Relaxed structures: amorphous SiO2/HfO2 with an oxide layer of 50% Ag and 50% C

Each slab has the added oxide between SiO2 below and HfO2 above. Learned potentials melted, quenched and relaxed it. DFT then relaxed only its middle, for up to 12 steps.

A slab (Ag4C4Hf24O106Si24), relaxed in r2SCAN:
162
Lattice="10.5 0 0 0 10.5 0 0 0 29" pbc="T T F"
O 7.592 0.254 5.029
O 5.003 0.852 5.019
O 8.409 8.034 5.034
O 2.281 0.068 5.305
O 10.147 10.115 5.255
O 7.334 5.437 5.406
O 4.732 4.597 5.469
O 6.743 2.852 5.574
Si 8.635 9.6 5.556
Si 6.46 1.243 5.689
O 2.041 4.934 5.742
Si 3.574 0.929 5.817
O 3.147 2.494 5.772
O 9.927 5.965 5.839
Si 8.407 6.592 5.864
Si 6.264 4.363 6.024
Si 3.355 4.049 6.157
Si 0.918 10.482 6.203
Si 0.693 5.272 6.61
O 0.814 1.424 6.926
O 8.428 9.501 7.165
O 3.861 0.274 7.293
O 6.341 0.931 7.281
O 0.218 3.897 7.275
O 7.872 6.981 7.356
O 0.94 9.397 7.407
O 5.873 8.886 7.472
O 6.105 4.55 7.656
O 3.555 4.084 7.783
O 1.153 6.205 7.838
Si 7.405 8.448 7.861
Si 5.293 10.36 7.934
Si 0.314 2.493 8.016
O 9.287 2.164 8.409
Si 4.897 4.13 8.696
Si 0.537 9.318 8.961
Si 0.316 6.41 9.248
O 10.276 7.923 9.209
O 1.238 2.428 9.379
O 5.417 2.76 9.37
O 7.55 8.523 9.448
O 5.199 10.421 9.523
O 9.944 10.384 9.477
O 9.574 5.381 9.59
Si 9.137 1.244 9.731
O 1.931 9.5 9.785
O 4.481 5.05 9.947
O 7.566 1.232 9.967
Si 6.595 2.442 10.429
O 1.379 6.393 10.453
O 5.42 7.344 10.453
O 7.448 3.859 10.658
Si 6.88 7.943 10.806
Si 8.517 5.155 10.853
O 9.825 1.92 11.043
Si 0.934 2.179 10.985
Si 4.704 6.087 11.143
O 7.812 6.607 11.125
Si 5.383 10.432 11.132
Si 2.321 9.872 11.323
O 1.68 0.857 11.587
O 5.767 1.518 11.572
O 6.539 9.37 11.588
O 3.901 10.016 11.673
O 1.244 3.52 11.837
O 3.418 6.58 11.948
Si 1.857 6.934 11.897
O 9.406 4.783 12.146
O 1.716 8.559 12.148
O 5.568 5.329 12.333
Si 0.365 4.516 12.813
O 1.096 5.988 12.98
O 6.261 7.269 13.259
Ag 5.816 3.171 13.366
C 5.879 6.129 13.464
O 0.21 3.825 14.246
O 3.453 3.435 14.428
O 5.712 5.494 14.541
O 7.667 3.044 14.582
O 1.806 0.011 14.961
Ag 6.694 1.261 15.143
C 3.372 4.145 15.337
C 1.449 9.503 15.403
O 5.517 10.045 15.374
Hf 9.273 3.278 15.534
O 1.087 8.49 15.848
O 3.254 4.859 16.254
C 4.716 10.06 16.328
Ag 6.584 6.244 16.352
O 9.347 1.591 16.527
O 9.142 4.947 16.628
O 4.152 8.946 16.706
Ag 0.485 6.016 16.902
O 4.434 0.663 16.963
O 7.423 6.407 18.335
O 2.103 6.602 18.301
O 7.512 10.405 18.255
Hf 8.738 1.462 18.418
O 2.235 3.094 18.386
O 7.439 3.121 18.362
O 4.715 3.186 18.409
O 4.653 6.511 18.389
Hf 3.497 8.23 18.502
O 2.461 10.105 18.491
O 9.958 3.201 18.587
Hf 3.543 1.458 18.653
Hf 8.65 4.8 18.667
Hf 3.603 4.83 18.83
O 10.352 1.02 19.61
O 10.48 8.423 19.602
O 5.118 8.656 19.556
O 5.09 1.156 19.87
Hf 0.922 3.091 19.884
Hf 6.149 3.075 19.934
O 10.21 5.238 19.886
Hf 6.221 6.703 19.87
Hf 6.559 10.075 19.919
Hf 0.935 6.759 19.996
Hf 1.078 10.023 19.967
O 5.028 4.872 20.239
O 2.306 1.432 20.391
O 7.613 1.438 20.418
O 2.262 4.828 20.376
O 7.521 4.813 20.411
O 2.467 8.28 20.399
O 7.468 8.313 20.476
O 1.161 3.11 22.054
O 6.41 3.113 22.065
O 1.158 6.613 22.058
O 6.405 6.615 22.071
O 1.157 10.105 22.054
O 6.404 10.108 22.067
O 3.69 3.109 22.255
O 8.937 3.111 22.259
O 3.688 6.609 22.252
O 8.934 6.611 22.259
O 3.686 10.106 22.26
O 8.933 10.106 22.263
Hf 2.576 1.357 22.537
Hf 7.825 1.358 22.549
Hf 2.574 4.858 22.537
Hf 2.571 8.357 22.54
Hf 7.822 4.859 22.552
Hf 7.818 8.359 22.553
Hf 5.159 3.107 23.649
Hf 10.415 3.107 23.642
Hf 10.409 6.607 23.645
Hf 10.413 10.105 23.644
Hf 5.154 6.608 23.652
Hf 5.158 10.106 23.652
O 1.208 1.355 24.008
O 6.455 1.36 24.02
O 1.208 4.854 24.011
O 6.454 4.855 24.026
O 1.208 8.36 24.018
O 6.454 8.363 24.032
O 4.012 1.359 24.071
O 9.267 1.358 24.071
O 4.011 4.861 24.068
O 9.267 4.861 24.073
O 4.011 8.355 24.071
O 9.265 8.355 24.076

A slab (Ag4C4Hf24O106Si24), relaxed in r2SCAN:
162
Lattice="10.5 0 0 0 10.5 0 0 0 30" pbc="T T F"
O 1.678 7.81 5.46
O 2.26 10.498 5.693
O 1.025 2.388 5.903
O 9.948 6.637 5.925
O 1.518 5.007 5.958
O 4.038 8.484 6.112
O 7.526 5.428 6.231
Si 1.042 6.544 6.242
Si 2.509 8.99 6.218
Si 2.102 1.363 6.568
O 3.497 2.172 6.558
O 5.747 3.474 6.633
O 5.216 6.1 6.593
O 5.687 0.768 6.718
Si 0.705 3.779 6.678
O 9.637 4.157 6.651
Si 9.001 5.64 6.78
Si 6.244 4.941 7.079
Si 4.938 7.596 7.121
Si 4.978 2.168 7.173
O 6.199 8.6 7.393
O 1.365 6.654 7.841
O 2.074 9.091 7.771
Si 6.011 10.142 7.859
O 1.629 1.094 8.117
O 0.963 3.523 8.28
O 8.922 6.267 8.272
O 7.383 0.137 8.527
O 4.189 7.248 8.489
O 9.574 1.588 8.576
O 6.573 4.87 8.686
O 4.911 2.234 8.816
Si 1.471 7.997 8.766
Si 0.591 2.062 8.92
O 4.709 10.22 8.885
O 10.448 8.305 9.193
Si 8.236 1.189 9.395
O 7.429 2.554 9.605
Si 9.437 7.083 9.556
Si 4.646 1.011 9.907
Si 6.854 3.989 10.026
Si 3.914 7.467 10.092
O 2.314 7.728 10.103
O 8.227 7.8 10.373
O 0.914 2.168 10.476
O 10.141 6.038 10.609
O 8.602 0.521 10.801
O 3.35 1.348 10.823
O 4.38 6.106 10.754
O 5.55 3.796 10.943
O 5.749 0.44 11.003
O 2.952 3.927 11.01
O 7.955 4.7 10.957
O 4.455 8.661 11.077
Si 2.279 2.496 11.298
Si 4.314 4.683 11.523
Si 9.211 5.31 11.744
Si 5.491 9.587 11.909
Si 8.197 8.014 11.989
O 1.502 9.561 12.067
O 6.672 8.499 12.304
Si 8.82 0.322 12.38
O 10.009 4.141 12.531
C 1.425 8.494 12.503
O 9.165 9.217 12.524
O 8.623 6.575 12.653
O 1.697 2.562 12.821
O 9.927 1.368 12.851
O 1.351 7.422 12.953
O 4.386 4.907 13.085
Si 0.116 2.778 13.24
O 7.505 0.591 13.259
O 5.078 10.204 13.371
Ag 5.246 6.811 13.934
Ag 2.426 5.374 14.068
Si 6.175 0.657 14.164
O 5.635 2.221 14.204
O 10.482 2.961 14.82
O 1.98 9.532 14.826
C 6.108 2.998 15.206
C 2.3 0.053 15.252
O 7.286 3.333 15.263
O 2.596 1.121 15.645
O 6.415 0.279 15.693
O 2.354 3.935 15.845
O 4.237 6.271 15.887
O 5.221 3.308 16.089
O 4.213 9.101 16.431
O 0.062 0.642 16.454
Hf 0.913 2.795 16.5
Hf 3.919 4.603 16.925
Hf 5.44 10.338 17.387
Ag 8.234 3.745 17.462
O 10.456 4.233 17.485
Hf 4.219 7.501 17.546
C 10.4 0.588 17.699
O 2.588 6.15 17.879
O 3.795 0.591 18.221
O 5.171 5.721 18.257
O 5.88 8.575 18.274
O 0.176 1.681 18.376
O 2.688 3.601 18.423
O 10.001 10.1 18.411
O 6.503 3.368 18.846
Hf 1.195 5.106 18.784
O 6.584 0.395 19.132
O 3.197 8.435 19.2
O 0.616 6.869 19.614
Hf 6.316 5.196 19.863
Hf 3.344 0.077 20.011
O 7.082 7.025 19.992
Hf 6.72 8.955 20.144
Ag 9.233 6.086 20.22
Hf 10.109 0.579 20.326
Hf 6.707 2.085 20.295
O 1.84 1.466 20.376
O 8.672 1.778 20.383
Hf 3.096 3.078 20.359
O 4.584 1.686 20.541
Hf 2.082 7.702 20.551
O 1.609 4.509 20.7
O 4.722 4.441 20.823
O 7.952 4.396 20.799
O 1.391 9.517 20.779
O 8.529 9.677 20.787
O 4.892 9.51 20.868
O 3.089 8.249 22.443
O 6.586 8.251 22.444
O 10.089 8.254 22.442
O 3.087 2.998 22.454
O 6.59 2.999 22.456
O 10.09 3 22.457
O 3.088 0.275 22.638
O 6.588 0.275 22.641
O 10.088 0.279 22.639
O 3.089 5.522 22.649
O 6.59 5.523 22.647
O 10.089 5.525 22.637
Hf 1.338 4.408 22.938
Hf 4.839 4.409 22.939
Hf 8.339 4.408 22.939
Hf 1.338 9.66 22.925
Hf 4.837 9.659 22.924
Hf 8.339 9.662 22.924
Hf 3.089 1.741 24.034
Hf 6.589 1.741 24.036
Hf 10.089 1.741 24.037
Hf 3.089 6.997 24.03
Hf 6.59 6.997 24.03
Hf 10.089 6.996 24.024
O 1.34 3.034 24.41
O 4.837 3.034 24.408
O 8.338 3.034 24.412
O 1.337 8.287 24.396
O 4.837 8.288 24.397
O 8.335 8.287 24.393
O 1.338 0.592 24.456
O 4.837 0.592 24.454
O 8.338 0.592 24.458
O 1.334 5.847 24.459
O 4.839 5.847 24.462
O 8.342 5.848 24.459

A slab (Ag4C4Hf24O106Si24), relaxed in r2SCAN:
162
Lattice="10.5 0 0 0 10.5 0 0 0 30" pbc="T T F"
O 5.72 2.302 5.532
O 0.426 2.668 5.467
O 3.056 2.138 5.59
O 8.345 2.953 5.62
O 6.562 4.777 6.098
Si 6.883 3.196 6.228
Si 9.728 3.36 6.328
Si 4.426 1.811 6.38
Si 1.737 2.535 6.423
O 4.343 6.039 6.422
O 10.031 4.957 6.453
O 3.531 8.483 6.501
O 1.696 6.511 6.601
O 4.562 0.267 6.757
Si 3.181 6.99 7.002
Si 5.746 5.693 7.147
O 1.871 3.975 7.192
Si 0.891 5.282 7.293
O 1.403 1.349 7.499
O 6.633 6.939 7.635
Si 4.098 9.515 7.623
O 4.299 2.592 7.803
O 6.863 2.815 7.822
O 9.836 2.84 7.882
O 9.449 0.381 8.357
Si 0.095 1.511 8.455
O 5.412 4.876 8.508
O 5.341 8.984 8.512
Si 5.512 3.273 8.622
O 3.284 7.019 8.637
O 7.892 8.933 8.684
O 0.522 5.616 8.831
Si 6.588 8.017 8.839
O 2.936 9.624 8.775
Si 8.615 10.086 9.533
Si 2.888 8.245 9.642
O 0.732 1.506 9.952
O 1.405 7.828 10.086
O 5.461 2.947 10.175
O 6.365 7.253 10.21
Si 0.938 6.276 10.262
O 7.662 0.634 10.374
O 9.394 9.139 10.61
O 3.826 8.272 10.93
O 9.222 3.727 10.96
O 2.057 5.317 10.954
O 10.176 6.564 11.258
Si 1.385 1.42 11.439
O 2.809 0.646 11.641
Si 5.658 3.664 11.619
O 6.496 5.057 11.657
Si 6.565 6.68 11.692
Si 9.393 7.926 11.71
O 5.508 0.394 11.904
Si 7.013 0.99 11.857
O 1.643 2.933 11.925
C 9.219 3.904 12.1
O 4.128 3.979 12.138
Si 2.501 4.277 12.144
O 7.972 7.297 12.166
O 6.724 2.576 12.273
O 0.203 0.794 12.356
Si 4.014 8.003 12.508
Si 4.066 0.418 12.707
O 5.417 7.213 12.689
O 8.133 0.387 12.897
O 9.95 8.778 12.982
O 2.812 7.143 13.098
Si 9.669 10.389 13.242
O 9.235 4.066 13.257
O 4.006 9.4 13.274
O 1.933 4.833 13.555
O 4.001 1.391 13.975
Si 2.174 6.272 14.303
Ag 10.357 2.43 14.654
O 10.075 0.021 14.779
O 0.87 7.065 14.882
O 7.503 7.89 15.056
O 6.13 4.058 15.222
C 6.379 7.896 15.396
O 2.385 9.994 15.52
C 7.164 3.767 15.641
O 3.087 6.038 15.586
O 5.258 7.87 15.727
Hf 0.778 8.952 15.659
Hf 3.63 0.932 15.926
O 1.639 2.054 15.895
O 8.22 3.466 16.067
O 5.373 0.167 16.365
C 2.183 3.077 16.474
O 1.496 4.125 16.681
O 3.421 2.926 16.816
O 9.894 9.084 17.086
O 1.864 8.116 17.229
Hf 2.048 6.059 17.285
O 7.928 5.965 17.391
Ag 9.37 0.757 17.612
O 7.036 8.624 17.918
Hf 8.717 7.721 17.962
O 3.512 0.319 18.22
O 0.071 5.979 18.166
Ag 5.781 5.981 18.178
Hf 5.725 10.046 18.201
O 10.078 2.859 18.305
Hf 8.85 4.434 18.332
O 3.525 5.426 18.346
O 7.196 0.863 18.559
O 4.525 8.44 18.905
Hf 2.664 8.914 18.926
O 7.29 3.571 19.01
O 4.84 2.645 19.76
O 1.878 7.386 19.811
O 9.155 7.606 19.849
O 2.084 2.463 19.975
Hf 3.646 4.275 19.968
Hf 3.543 1.114 20.081
Hf 6.953 1.978 20.13
Hf 0.069 2.745 20.237
Hf 0.246 6.457 20.18
O 9.47 4.665 20.29
O 5.435 0.213 20.419
O 2.112 10.181 20.454
O 8.954 1.642 20.588
O 1.73 4.908 20.581
O 5.238 5.207 20.589
Ag 5.753 7.54 20.587
O 0.15 3.533 22.162
O 3.652 3.534 22.158
O 7.16 3.531 22.162
O 0.149 8.785 22.151
O 3.651 8.786 22.152
O 7.155 8.78 22.154
O 0.149 0.812 22.345
O 3.654 0.812 22.348
O 7.153 0.808 22.343
O 0.148 6.059 22.353
O 3.649 6.058 22.355
O 7.152 6.058 22.354
Hf 1.897 4.944 22.644
Hf 5.4 4.946 22.645
Hf 8.9 4.941 22.648
Hf 1.9 10.197 22.632
Hf 5.402 10.195 22.635
Hf 8.901 10.191 22.631
Hf 0.15 2.276 23.741
Hf 3.653 2.28 23.74
Hf 7.153 2.274 23.741
Hf 0.149 7.533 23.737
Hf 3.648 7.534 23.738
Hf 7.151 7.531 23.74
O 1.902 3.571 24.115
O 5.4 3.572 24.115
O 8.901 3.568 24.123
O 1.897 8.825 24.104
O 5.397 8.826 24.11
O 8.9 8.823 24.11
O 1.9 1.13 24.16
O 5.405 1.13 24.163
O 8.899 1.125 24.161
O 1.897 6.384 24.168
O 5.4 6.386 24.167
O 8.898 6.382 24.171

A slab (Ag4C4Hf24O106Si24), relaxed in r2SCAN:
162
Lattice="10.5 0 0 0 10.5 0 0 0 30" pbc="T T F"
O 8.34 2.939 5.427
O 9.342 5.638 5.666
O 2.795 9.296 5.857
O 4.373 0.968 6.015
O 0.444 3.66 6.025
O 0.24 7.899 5.99
Si 9.357 4.074 6.113
O 2.63 5.498 6.131
O 7.881 7.636 6.387
O 5.598 9.187 6.437
Si 9.432 7.019 6.534
O 2.979 3.093 6.631
O 5.832 3.13 6.555
Si 4.148 9.952 6.562
O 5.072 6.774 6.724
Si 1.552 8.604 6.73
Si 7.42 2.819 6.835
Si 1.805 4.212 6.756
Si 4.413 2.364 6.863
Si 6.339 7.835 7.001
Si 3.541 6.37 7.179
O 8.438 3.956 7.511
O 2.469 7.542 7.594
O 0.802 9.751 7.593
O 7.462 1.465 7.768
O 9.897 6.681 8.074
O 1.189 4.68 8.213
O 3.784 10.035 8.155
O 4.423 2.023 8.451
O 3.766 5.393 8.454
O 6.7 7.83 8.579
Si 0.62 0.262 8.832
O 9.77 1.144 8.819
O 1.883 1.278 8.833
Si 3.447 0.871 9.016
Si 0.252 5.694 9.074
Si 8.202 1.289 9.223
Si 4.354 5.307 9.931
O 5.938 5.666 9.886
O 9.643 4.897 9.95
Si 6.613 7.15 10.045
O 7.816 2.623 10.06
O 1.111 6.491 10.224
O 0.641 9.865 10.163
O 7.838 0.064 10.268
O 3.741 0.624 10.552
O 3.999 3.858 10.571
O 8 6.791 10.827
O 3.771 6.424 10.935
O 5.751 8.248 10.869
Si 8.926 5.507 11.265
Si 7.507 2.871 11.632
Si 0.987 6.739 11.85
Si 0.605 9.788 11.768
Si 8.071 0.012 11.917
O 5.951 2.915 11.982
O 0.536 2.997 12.007
O 8.141 4.311 12.033
Si 3.343 0.622 12.109
Si 4.444 3.417 12.077
O 0.99 8.301 12.182
O 10.075 6.053 12.286
O 9.591 10.062 12.27
O 1.776 0.265 12.365
O 8.038 1.563 12.437
Si 5.477 8.84 12.359
O 3.577 2.156 12.65
Si 3.798 6.277 12.558
O 6.95 9.555 12.64
O 4.361 9.987 12.66
O 2.189 6.215 12.832
O 4.38 4.793 12.964
O 4.783 7.496 13.099
C 0.471 2.895 13.166
O 0.402 2.801 14.319
O 6.935 5.921 14.686
O 6.83 3.608 14.847
C 6.866 4.765 14.779
O 9.908 7.239 15.31
O 5.694 10.017 15.528
Ag 3.971 2.809 15.603
Ag 4.035 6.808 15.598
C 9.692 6.181 15.714
C 4.477 10.046 15.93
O 3.857 0.669 16.109
O 9.437 5.088 16.053
O 3.967 4.817 16.246
O 3.852 8.937 16.211
Ag 6.52 1.494 16.637
Ag 6.565 8.142 16.617
O 5.126 2.948 18.055
O 7.839 3.038 18.131
O 5.11 6.746 18.055
O 7.821 6.721 18.093
O 2.621 3.059 18.199
O 10.31 3.102 18.187
Hf 3.875 4.856 18.243
O 2.609 6.649 18.189
O 10.297 6.622 18.187
O 7.818 10.126 18.168
O 10.288 10.114 18.195
O 2.581 10.118 18.324
O 5.081 10.117 18.253
Hf 9.192 4.837 18.546
Hf 3.853 8.398 18.532
Hf 3.855 1.32 18.556
Hf 9.189 1.362 18.619
Hf 9.185 8.377 18.621
Hf 6.446 6.623 19.645
Hf 1.279 3.133 19.701
Hf 6.448 3.097 19.652
O 5.368 4.857 19.727
Hf 1.277 6.588 19.7
Hf 1.215 10.111 19.744
Hf 6.466 10.114 19.727
O 0.106 1.374 20.018
O 5.337 1.371 20.006
O 0.088 4.86 19.968
O 0.104 8.349 20.015
O 5.341 8.348 19.983
O 2.61 4.861 20.104
O 7.886 4.874 20.09
O 2.618 1.384 20.189
O 7.886 1.357 20.16
O 2.617 8.336 20.179
O 7.885 8.37 20.157
O 1.475 3.114 21.841
O 6.727 3.114 21.831
O 1.477 6.613 21.842
O 6.728 6.613 21.831
O 1.475 10.116 21.842
O 6.726 10.115 21.832
O 4.001 3.11 22.036
O 9.254 3.111 22.032
O 4.002 6.609 22.035
O 9.255 6.611 22.029
O 4.001 10.11 22.036
O 9.253 10.109 22.033
Hf 2.888 1.36 22.328
Hf 8.14 1.36 22.316
Hf 2.888 4.859 22.328
Hf 8.14 4.86 22.316
Hf 2.889 8.359 22.327
Hf 8.141 8.36 22.316
Hf 0.223 3.109 23.424
Hf 5.477 3.109 23.418
Hf 0.223 6.609 23.423
Hf 5.477 6.609 23.417
Hf 0.223 10.109 23.424
Hf 5.477 10.108 23.418
O 1.518 1.363 23.801
O 4.331 1.359 23.849
O 6.77 1.362 23.788
O 9.577 1.36 23.844
O 1.517 4.86 23.799
O 4.33 4.859 23.849
O 6.77 4.862 23.787
O 9.576 4.861 23.846
O 1.518 8.362 23.798
O 4.33 8.358 23.849
O 6.769 8.361 23.786
O 9.576 8.358 23.846

A slab (Ag4C4Hf24O106Si24), relaxed in r2SCAN:
162
Lattice="10.5 0 0 0 10.5 0 0 0 29" pbc="T T F"
O 6.88 1.986 5.076
O 9.453 3.037 5.066
O 0.9 5.006 5.17
O 8.8 5.603 5.291
O 7.811 8.13 5.311
O 8.746 0.333 5.449
O 3.539 5.602 5.468
O 6.226 5.941 5.57
O 4.389 0.881 5.729
Si 8.409 1.913 5.652
Si 9.922 4.499 5.686
O 1.839 7.519 5.68
O 4.967 3.49 5.775
Si 2.026 5.938 5.933
Si 7.684 6.596 5.913
Si 5.539 1.998 5.999
O 10.185 8.838 5.999
O 2.057 10.131 5.981
Si 4.941 5.082 6.086
Si 8.664 9.329 6.06
Si 1.22 8.806 6.423
Si 3.386 0.126 6.77
O 8.416 2.32 7.223
O 10.035 4.465 7.315
O 5.978 1.661 7.545
O 1.813 5.718 7.534
O 7.998 6.759 7.527
O 3.985 9.291 7.456
O 8.048 9.364 7.58
O 4.933 5.23 7.689
O 3.024 1.074 8.014
O 1.264 8.725 8.044
O 1.68 3.224 8.112
Si 0.859 4.606 8.229
O 5.887 7.891 8.238
Si 7.259 2.281 8.339
Si 7.469 8.053 8.379
Si 4.512 8.521 8.757
Si 2.718 2.323 8.962
O 6.643 3.674 8.983
Si 5.138 4.353 9.05
O 4.079 3.15 9.188
O 10.049 10.138 9.406
O 7.908 1.375 9.52
Si 0.613 8.9 9.497
O 3.605 7.515 9.552
O 0.391 4.851 9.736
O 0.073 7.417 9.869
O 7.838 8.152 9.921
O 5.024 9.735 9.857
Si 9.164 0.692 10.299
O 4.792 5.337 10.313
O 2.16 1.789 10.372
Si 0.597 6.117 10.715
O 1.64 9.228 10.701
Si 3.726 6.466 10.816
O 10.114 1.835 10.937
O 2.187 6.071 11.073
C 5.112 9.604 11.142
Si 7.773 8.824 11.379
O 8.51 10.245 11.45
Si 1.115 1.79 11.618
O 6.207 9.284 11.705
O 4.114 9.758 11.884
O 10.175 6.038 12.021
O 4.317 7.205 12.125
Si 1.262 9.361 12.296
O 1.107 0.442 12.521
O 8.085 7.703 12.453
O 1.43 3.076 12.558
O 10.409 8.584 12.644
Si 9.569 7.224 12.973
Si 3.949 8.465 13.129
O 2.351 8.628 13.211
C 2.454 3.058 13.553
O 3.079 1.96 13.722
O 2.585 4.149 14.135
O 4.746 8.688 14.431
O 9.537 6.753 14.456
O 9.295 0.973 14.927
O 6.552 2.191 14.935
C 6.999 3.255 15.046
O 7.429 4.323 15.107
C 10.323 0.98 15.457
Ag 4.202 1.294 15.698
O 0.878 0.991 15.953
Hf 0.171 6.354 16.07
Ag 3.407 9.138 16.112
Ag 3.497 3.936 16.156
O 1.373 7.821 16.319
O 0.885 4.6 16.393
Ag 6.169 1.003 17.777
O 4.736 3.207 17.825
O 9.886 6.698 17.817
O 7.404 2.93 17.95
O 2.254 2.55 18.018
O 7.33 6.169 18.029
O 5.17 9.499 17.952
O 2.371 9.849 17.97
O 4.771 6.211 18.137
O 10.26 9.781 18.122
O 10.215 2.577 18.18
Hf 1.071 4.208 18.383
O 1.864 6.159 18.385
Hf 6.057 7.78 18.448
Hf 1.106 8.11 18.396
Hf 1.054 0.948 18.51
Hf 6.259 4.488 18.489
O 7.819 0.84 19.5
Hf 8.718 2.672 19.52
O 7.746 8.173 19.486
Hf 3.717 2.655 19.583
Hf 8.847 6.257 19.551
Hf 3.78 9.825 19.593
Hf 3.443 6.154 19.674
Hf 8.972 9.785 19.686
O 2.593 8.085 19.793
O 2.483 0.93 19.928
O 2.513 4.304 19.873
O 7.727 4.505 19.919
O 10.227 4.625 19.889
O 10.308 0.939 20.134
O 4.98 1.003 20.053
O 5.021 4.425 20.11
O 5.059 7.95 20.114
O 10.284 7.921 20.068
O 3.869 2.723 21.739
O 9.118 2.719 21.731
O 3.869 6.224 21.738
O 9.117 6.222 21.731
O 3.87 9.726 21.739
O 9.119 9.723 21.735
O 1.149 2.725 21.927
O 6.398 2.726 21.933
O 1.148 6.223 21.931
O 6.398 6.227 21.938
O 1.15 9.722 21.93
O 6.4 9.728 21.933
Hf 0.035 0.973 22.212
Hf 5.284 0.976 22.222
Hf 0.036 4.472 22.213
Hf 5.286 4.476 22.223
Hf 0.036 7.973 22.215
Hf 5.287 7.977 22.221
Hf 2.62 2.723 23.322
Hf 7.874 2.723 23.32
Hf 2.623 6.222 23.323
Hf 7.876 6.223 23.323
Hf 2.622 9.723 23.322
Hf 7.873 9.725 23.322
O 1.477 0.976 23.738
O 3.92 0.973 23.699
O 6.729 0.977 23.747
O 9.172 0.974 23.691
O 1.477 4.473 23.744
O 3.92 4.475 23.698
O 6.731 4.474 23.749
O 9.172 4.471 23.688
O 1.478 7.974 23.745
O 3.92 7.973 23.695
O 6.73 7.979 23.748
O 9.172 7.968 23.691

A slab (Ag4C4Hf24O106Si24), relaxed in r2SCAN:
162
Lattice="10.5 0 0 0 10.5 0 0 0 30" pbc="T T F"
O 8.882 0.385 5.32
O 0.942 1.291 5.413
O 3.593 0.827 5.547
O 0.524 9.231 5.543
O 6.196 0.616 5.633
O 0.556 6.672 5.774
Si 10.387 0.167 5.9
O 7.774 2.646 6.113
O 2.601 3.229 6.055
Si 7.65 1.052 6.166
Si 2.325 1.642 6.156
O 9.667 4.363 6.271
O 2.803 8.039 6.279
Si 1.197 8.036 6.395
Si 4.857 0.524 6.531
O 7.023 5.058 6.536
O 5.389 7.23 6.462
Si 0.125 5.529 6.841
Si 8.195 3.984 6.892
O 4.294 5.002 6.867
Si 5.708 5.776 7.124
Si 4.173 8.086 7.14
O 4.696 9.592 7.232
Si 2.924 4.26 7.271
O 10.269 0.291 7.51
O 1.544 5.079 7.501
O 7.701 0.554 7.718
O 2.305 1.253 7.759
O 4.858 1.587 7.789
O 9.619 6.216 7.935
O 0.794 8.129 7.993
O 8.791 8.791 8.415
Si 8.999 10.402 8.42
O 8.339 3.732 8.489
O 3.883 7.493 8.633
Si 3.509 1.893 8.666
O 3.242 3.494 8.676
O 5.988 5.991 8.711
Si 9.894 7.629 8.671
Ag 0.11 2.608 8.816
Si 4.927 6.79 9.673
O 9.199 0.291 9.976
O 3.328 1.255 10.119
Si 7.745 3.606 10.14
O 0.119 7.346 10.099
O 6.821 2.348 10.192
O 3.994 5.765 10.489
O 5.769 7.904 10.516
O 9.271 3.402 10.783
O 7.097 4.898 10.941
O 8.385 7.393 10.938
O 1.036 2.234 11.088
Si 2.617 1.965 11.404
Si 9.9 7.559 11.514
O 3.418 3.322 11.62
Si 7.021 8.001 11.558
Si 9.007 10.342 11.565
Ag 5.809 1.263 11.663
Si 3.658 4.918 11.835
O 7.513 9.604 11.827
Si 10.157 2.672 11.921
O 10.045 9.14 11.957
O 9.408 1.247 12.338
O 2.262 5.446 12.429
Si 6.595 5.247 12.508
O 2.621 0.899 12.625
O 10.389 6.461 12.575
O 4.551 10.234 12.567
O 4.969 5.06 12.723
O 6.722 6.912 12.726
C 3.346 10.264 12.823
O 0.18 3.806 12.979
Si 0.849 5.31 13.215
O 2.66 9.285 13.273
O 7.286 4.248 13.505
O 8.93 7.878 14.381
Ag 5.944 3.2 14.766
O 1.167 5.646 14.767
C 8.224 8.645 14.876
O 9.084 2.737 15.193
C 9.095 3.899 15.277
Hf 2.321 9.113 15.338
O 7.513 9.484 15.283
O 9.15 5.057 15.357
O 3.297 0.199 15.471
O 3.344 4.353 15.505
O 3.151 7.208 15.506
Si 2.511 5.695 15.716
O 0.409 9.485 15.783
O 5.096 2.215 16.493
O 5.12 9.106 16.794
C 0.079 10.073 16.923
O 5.081 5.699 17.01
O 7.829 7.429 17.038
O 0.245 0.782 17.131
Hf 4.012 0.442 17.35
O 2.422 5.755 17.398
O 8.074 0.565 17.493
Hf 3.953 3.809 17.453
O 7.972 3.951 17.535
Hf 4.223 7.469 17.547
O 2.623 9.081 17.483
O 2.763 2.107 17.66
Hf 6.749 2.176 17.787
Hf 6.914 5.862 17.829
Hf 6.967 9.213 17.774
O 10.079 9.328 17.861
O 5.735 0.484 18.363
O 5.568 3.664 18.582
O 5.923 7.524 18.657
O 0.165 5.015 19.033
Ag 9.268 7.312 19.017
Hf 9.3 0.517 19.191
O 10.389 2.37 19.233
Hf 9.083 3.919 19.252
O 3.314 0.335 19.412
O 2.988 3.942 19.418
O 3.414 7.382 19.41
Hf 1.866 1.943 19.459
Hf 1.878 5.804 19.467
Hf 1.938 9.094 19.497
O 7.785 2.141 19.595
O 7.692 5.489 19.642
O 7.821 9.44 19.598
O 0.773 0.164 19.836
O 0.879 7.504 19.809
O 5.245 5.641 20.841
O 5.284 9.16 20.844
O 5.248 2.146 20.866
O 8.804 0.495 21.253
O 2.759 2.136 21.311
Hf 4.325 3.903 21.317
O 8.751 3.874 21.269
O 2.777 5.672 21.343
O 8.65 7.411 21.336
Hf 4.362 0.388 21.362
Hf 4.391 7.405 21.393
O 2.835 9.125 21.353
Hf 7.235 2.154 21.635
Hf 7.234 5.658 21.635
Hf 7.235 9.155 21.638
O 6.345 0.405 22.26
O 0.32 2.145 22.291
O 6.346 3.906 22.253
O 0.319 5.651 22.294
O 6.344 7.405 22.262
O 0.319 9.149 22.303
Hf 9.757 0.403 23.008
Hf 9.759 3.904 22.995
Hf 9.757 7.404 23.003
O 3.397 0.401 23.181
Hf 2.071 2.15 23.228
O 3.399 3.905 23.18
Hf 2.072 5.652 23.23
O 3.401 7.404 23.191
Hf 2.072 9.149 23.233
O 8.543 2.153 23.354
O 8.541 5.647 23.35
O 8.54 9.149 23.361
O 1.031 0.404 24.077
O 1.032 3.898 24.067
O 1.03 7.398 24.075
